Relaxed structures from a DFT study of Ru substituting for Ni at the Σ5 (310)[001] symmetric tilt grain boundary in CsCl-type NiAl

They can include metastable forms and reference structures, such as a clean host or a free molecule. Learned potentials proposed many of the starting structures, and made any amorphous part.

A bicrystal and its third vector (Al84Ni83Ru), relaxed in r2SCAN:
168
Lattice="8.5913 0 0 0 9.056 0 0 0 26.1709" pbc="T T T"
Ni 0.002 1.005 0
Ni 2.866 1.008 0
Ni 5.729 1.008 0
Al 1.433 5.395 0
Al 4.298 5.396 0
Al 7.163 5.395 0
Ni 0.002 7.196 1.179
Ni 2.867 7.195 1.18
Ni 5.729 7.195 1.18
Al 1.434 2.707 1.274
Al 4.298 2.708 1.274
Al 7.161 2.707 1.274
Al 1.434 9.054 1.855
Al 4.298 9.054 1.854
Al 7.161 9.054 1.855
Ni 0.002 4.568 2.006
Ni 2.866 4.569 2.005
Ni 5.729 4.57 2.005
Al 1.434 6.338 2.912
Al 4.297 6.337 2.915
Al 7.161 6.338 2.912
Ni 0.002 1.764 2.968
Ni 2.866 1.764 2.968
Ni 5.729 1.764 2.969
Ni 0.002 8.169 3.738
Ni 2.866 8.169 3.738
Ni 5.73 8.169 3.738
Al 4.298 3.621 3.85
Al 1.434 3.619 3.85
Al 7.161 3.619 3.85
Al 1.434 0.886 4.738
Al 4.297 0.886 4.74
Al 7.161 0.886 4.738
Ni 0.002 5.434 4.718
Ni 2.865 5.438 4.73
Ni 5.731 5.438 4.729
Al 1.431 7.261 5.592
Al 4.297 7.264 5.592
Al 7.164 7.261 5.592
Ni 0.002 2.693 5.677
Ni 2.866 2.696 5.676
Ni 5.729 2.696 5.676
Al 1.43 4.528 6.539
Al 4.297 4.525 6.539
Al 7.164 4.528 6.538
Ni 0.002 9.054 6.537
Ni 2.862 9.052 6.538
Ni 5.733 9.052 6.538
Ni 0.001 6.36 7.407
Ni 2.863 6.355 7.4
Ni 5.731 6.356 7.4
Al 1.436 1.789 7.483
Al 4.297 1.789 7.484
Al 7.159 1.789 7.483
Ni 2.86 3.616 8.349
Ni 5.733 3.616 8.349
Al 1.429 8.164 8.344
Al 4.297 8.166 8.331
Al 7.166 8.164 8.344
Ni 0.001 3.611 8.353
Al 1.427 5.433 9.232
Al 4.297 5.425 9.227
Al 7.167 5.433 9.232
Ni 0.001 0.895 9.327
Ni 2.866 0.883 9.338
Ni 5.728 0.883 9.338
Ni 0.002 7.31 10.145
Ni 2.872 7.276 10.095
Ni 5.722 7.276 10.095
Al 1.438 2.712 10.169
Al 4.297 2.725 10.16
Al 7.155 2.713 10.169
Ni 0.002 4.46 11.076
Ni 2.859 4.493 11.087
Ni 5.735 4.493 11.086
Al 1.456 0.01 11.213
Al 4.297 0 11.201
Al 7.138 0.01 11.213
Al 1.441 6.341 11.807
Al 7.153 6.342 11.807
Al 4.297 6.351 11.809
Ni 0.001 1.856 11.906
Ni 2.881 1.867 11.902
Ni 5.712 1.867 11.902
Al 1.432 3.639 13.087
Al 7.163 3.639 13.086
Al 4.297 3.665 13.087
Ru 0.001 8.045 13.087
Ni 2.921 8.079 13.086
Ni 5.674 8.079 13.086
Ni 0.002 1.854 14.268
Ni 2.883 1.866 14.272
Ni 5.713 1.865 14.272
Al 1.442 6.341 14.366
Al 7.153 6.341 14.366
Al 4.298 6.351 14.365
Al 1.457 0.009 14.961
Al 7.139 0.009 14.961
Al 4.298 9.055 14.972
Ni 0.001 4.459 15.096
Ni 2.86 4.492 15.087
Ni 5.735 4.492 15.087
Al 1.439 2.712 16.004
Al 4.298 2.724 16.014
Al 7.156 2.711 16.004
Ni 0.002 7.307 16.029
Ni 2.872 7.273 16.08
Ni 5.722 7.273 16.081
Ni 0.002 0.894 16.847
Ni 2.867 0.882 16.835
Ni 5.729 0.882 16.835
Al 1.427 5.432 16.941
Al 4.298 5.424 16.946
Al 7.168 5.432 16.941
Ni 0.002 3.61 17.821
Ni 2.861 3.615 17.824
Ni 5.735 3.615 17.824
Al 1.429 8.163 17.829
Al 4.297 8.165 17.842
Al 7.166 8.163 17.829
Al 1.436 1.789 18.69
Al 4.298 1.788 18.688
Al 7.159 1.789 18.69
Ni 0.002 6.359 18.766
Ni 2.864 6.354 18.774
Ni 5.732 6.354 18.774
Al 1.43 4.527 19.634
Al 4.298 4.524 19.633
Al 7.165 4.527 19.634
Ni 0.002 9.053 19.635
Ni 2.862 9.052 19.634
Ni 5.733 9.052 19.634
Ni 0.002 2.693 20.495
Ni 2.865 2.696 20.495
Ni 5.73 2.696 20.495
Al 1.431 7.261 20.58
Al 4.298 7.263 20.581
Al 7.164 7.261 20.58
Al 1.435 0.887 21.434
Al 4.298 0.887 21.432
Al 7.161 0.887 21.434
Ni 2.865 5.438 21.442
Ni 5.73 5.438 21.442
Ni 0.002 5.434 21.454
Al 1.435 3.62 22.321
Al 4.298 3.621 22.321
Al 7.161 3.62 22.321
Ni 0.002 8.17 22.432
Ni 2.865 8.17 22.433
Ni 5.73 8.17 22.433
Ni 0.002 1.765 23.202
Ni 2.867 1.766 23.202
Ni 5.729 1.766 23.202
Al 1.434 6.338 23.259
Al 4.298 6.338 23.256
Al 7.161 6.338 23.259
Ni 0.002 4.569 24.165
Ni 2.866 4.57 24.166
Ni 5.729 4.57 24.166
Al 1.434 9.054 24.316
Al 4.298 9.054 24.317
Al 7.161 9.054 24.316
Al 1.434 2.707 24.897
Al 4.298 2.708 24.897
Al 7.161 2.707 24.897
Ni 0.002 7.196 24.992
Ni 2.867 7.195 24.991
Ni 5.729 7.195 24.991

A bicrystal and its third vector (Al28Ni27Ru), relaxed in r2SCAN:
{"group": "Pmm2", "cell": {"a": 2.864, "b": 26.189, "c": 9.056}, "sites": [["Al", "1a", 0, 0, 0.5953], ["Al", "1b", 0, 0.5, 0.4025], ["Al", "2g", 0, 0.0487, 0.298], ["Al", "2g", 0, 0.0711, 0.9995], ["Al", "2g", 0, 0.1112, 0.6996], ["Al", "2g", 0, 0.147, 0.3996], ["Al", "2g", 0, 0.1812, 0.0977], ["Al", "2g", 0, 0.2138, 0.8016], ["Al", "2g", 0, 0.2497, 0.5007], ["Al", "2g", 0, 0.2858, 0.1983], ["Al", "2g", 0, 0.3188, 0.9022], ["Al", "2g", 0, 0.3528, 0.6006], ["Al", "2g", 0, 0.3881, 0.3009], ["Al", "2g", 0, 0.4287, 0.0024], ["Al", "2g", 0, 0.4514, 0.701], ["Ni", "1c", 0.5, 0, 0.1101], ["Ni", "2h", 0.5, 0.045, 0.7944], ["Ni", "2h", 0.5, 0.0765, 0.5042], ["Ni", "2h", 0.5, 0.1136, 0.1944], ["Ni", "2h", 0.5, 0.143, 0.9016], ["Ni", "2h", 0.5, 0.1802, 0.6003], ["Ni", "2h", 0.5, 0.2167, 0.2979], ["Ni", "2h", 0.5, 0.25, 0.9997], ["Ni", "2h", 0.5, 0.2832, 0.7026], ["Ni", "2h", 0.5, 0.3189, 0.4003], ["Ni", "2h", 0.5, 0.3566, 0.0987], ["Ni", "2h", 0.5, 0.3867, 0.806], ["Ni", "2h", 0.5, 0.4234, 0.4954], ["Ni", "2h", 0.5, 0.4546, 0.2088], ["Ru", "1d", 0.5, 0.5, 0.889]]}
